Relaxed point defects in NiNb2O6 (Pbcn)

Each is one defect in a periodic cell, named by the atoms that it adds and removes. Nearby atoms may have rearranged, and its site needn't be the most stable one. Unless it was free, the lattice is the bulk crystal's, which may come from another functional.

One O vacancy (Nb32Ni16O95, net moment 30 μB), relaxed in r2SCAN+U:
143
Lattice="0 11.4026 0 0 -5.7013 -10.0418 -14.0846 -11.4026 0" pbc="T T T"
O -10.486 -12.131 -9.655
O -10.652 -9.261 -9.657
O -10.48 -6.412 -9.666
O -10.643 -3.567 -9.681
O -1.339 -3.464 -9.651
O -5.94 -9.225 -9.589
O -5.712 -6.321 -9.64
O -5.932 -3.523 -9.59
O -1.112 -0.666 -9.593
O -5.716 -0.625 -9.647
O -1.336 2.232 -9.643
O -1.095 5.035 -9.572
Ni -14.075 -16.212 -8.781
Nb -11.903 -13.239 -8.812
Nb -9.3 -10.377 -8.816
Ni -7.047 -7.69 -8.782
Nb -11.856 -7.503 -8.79
Nb -9.277 -4.675 -8.836
Nb -4.801 -4.672 -8.759
Ni -7.043 -1.989 -8.784
Nb -2.241 -1.816 -8.766
Ni -0.01 0.88 -8.781
Nb -4.808 1.029 -8.758
Nb -2.231 3.883 -8.756
O -12.805 -14.856 -8.014
O -12.992 -12.056 -7.973
O -8.159 -9.243 -7.975
O -8.16 -3.53 -7.978
O -12.762 -9.156 -7.921
O -3.598 -6.407 -7.899
O -12.943 -6.336 -7.916
O -8.373 -6.326 -7.931
O -3.431 -3.571 -7.903
O -3.611 -0.716 -7.906
O -8.384 -0.641 -7.92
O -3.45 2.136 -7.902
O -10.644 -7.852 -7.153
O -10.481 -5.008 -7.161
O -10.494 -10.713 -7.15
O -5.937 -7.903 -7.079
O -5.711 -5.099 -7.131
O -10.676 -2.169 -7.134
O -5.938 -2.205 -7.077
O -1.339 -2.238 -7.133
O -5.72 0.596 -7.132
O -1.113 0.656 -7.078
O -1.339 3.454 -7.133
O -1.044 6.384 -7.033
Nb -11.746 -3.788 -6.376
Nb -11.851 -9.597 -6.3
Nb -4.805 -6.751 -6.254
Nb -9.269 -6.741 -6.296
Ni -7.049 -3.749 -6.272
Nb -9.257 -1.03 -6.282
Ni -0.011 -0.89 -6.27
Nb -2.238 1.811 -6.251
Ni -7.047 1.959 -6.274
Ni -14.042 -6.53 -6.236
Nb -2.23 -3.891 -6.246
Nb -4.809 -1.052 -6.248
O -12.98 -10.748 -5.468
O -8.156 -7.908 -5.466
O -8.157 -2.208 -5.463
O -12.755 -7.929 -5.418
O -8.38 -5.107 -5.412
O -3.595 -5.004 -5.392
O -12.802 -2.314 -5.406
O -3.438 -2.155 -5.391
O -8.385 0.59 -5.407
O -3.607 0.701 -5.395
O -3.434 3.557 -5.392
O -10.513 -6.399 -4.662
O -10.648 -9.266 -4.646
O -5.711 -6.32 -4.625
O -10.658 -3.596 -4.576
O -5.939 -3.52 -4.57
O -1.322 -3.465 -4.617
O -10.512 -0.736 -4.649
O -1.114 -0.662 -4.569
O -5.714 -0.621 -4.622
O -5.94 2.184 -4.572
O -1.331 2.242 -4.621
O -1.072 5.054 -4.575
Ni -7.049 -7.676 -3.762
Nb -11.852 -7.508 -3.788
Nb -9.289 -4.671 -3.767
Ni -7.046 -1.984 -3.755
Nb -11.859 -1.839 -3.785
Ni -0.003 0.873 -3.764
Nb -9.299 1.036 -3.768
Nb -2.223 3.903 -3.75
Ni -0.002 6.584 -3.781
Nb -4.803 -4.668 -3.745
Nb -2.241 -1.812 -3.734
Nb -4.803 1.039 -3.743
O -12.985 -12.085 -2.96
O -12.979 -6.329 -2.988
O -8.155 2.178 -2.957
O -12.762 -9.167 -2.915
O -8.388 -6.335 -2.894
O -3.443 -3.559 -2.886
O -12.773 -3.488 -2.9
O -8.157 -3.512 -2.94
O -3.604 -0.707 -2.883
O -8.391 -0.626 -2.909
O -3.44 2.149 -2.89
O -3.597 4.991 -2.89
O -10.651 -7.86 -2.146
O -5.71 -5.099 -2.117
O -10.491 -5.012 -2.104
O -10.668 -2.157 -2.125
O -5.937 -2.199 -2.056
O -1.334 -2.245 -2.109
O -5.71 0.604 -2.115
O -10.491 0.692 -2.138
O -1.11 0.654 -2.059
O -5.936 3.502 -2.063
O -1.329 3.46 -2.122
O -1.125 6.348 -2.052
Nb -11.859 -9.595 -1.284
Nb -9.293 -6.763 -1.259
Nb -11.859 -3.902 -1.27
Ni -7.044 -3.747 -1.252
Nb -9.289 -1.067 -1.278
Ni -7.035 1.96 -1.256
Ni -0.007 4.826 -1.267
Nb -4.807 -1.049 -1.227
Nb -2.243 1.807 -1.236
Nb -4.808 4.654 -1.233
Nb -2.246 7.505 -1.229
Ni -0.004 10.515 -1.248
O -12.976 -10.754 -0.453
O -12.76 -7.933 -0.432
O -8.376 -5.108 -0.388
O -12.988 -5.049 -0.439
O -12.759 -2.241 -0.376
O -8.158 -2.207 -0.442
O -3.443 -2.149 -0.373
O -8.367 0.591 -0.408
O -3.602 0.698 -0.375
O -8.151 3.487 -0.444
O -3.443 3.55 -0.379
O -3.611 6.398 -0.372
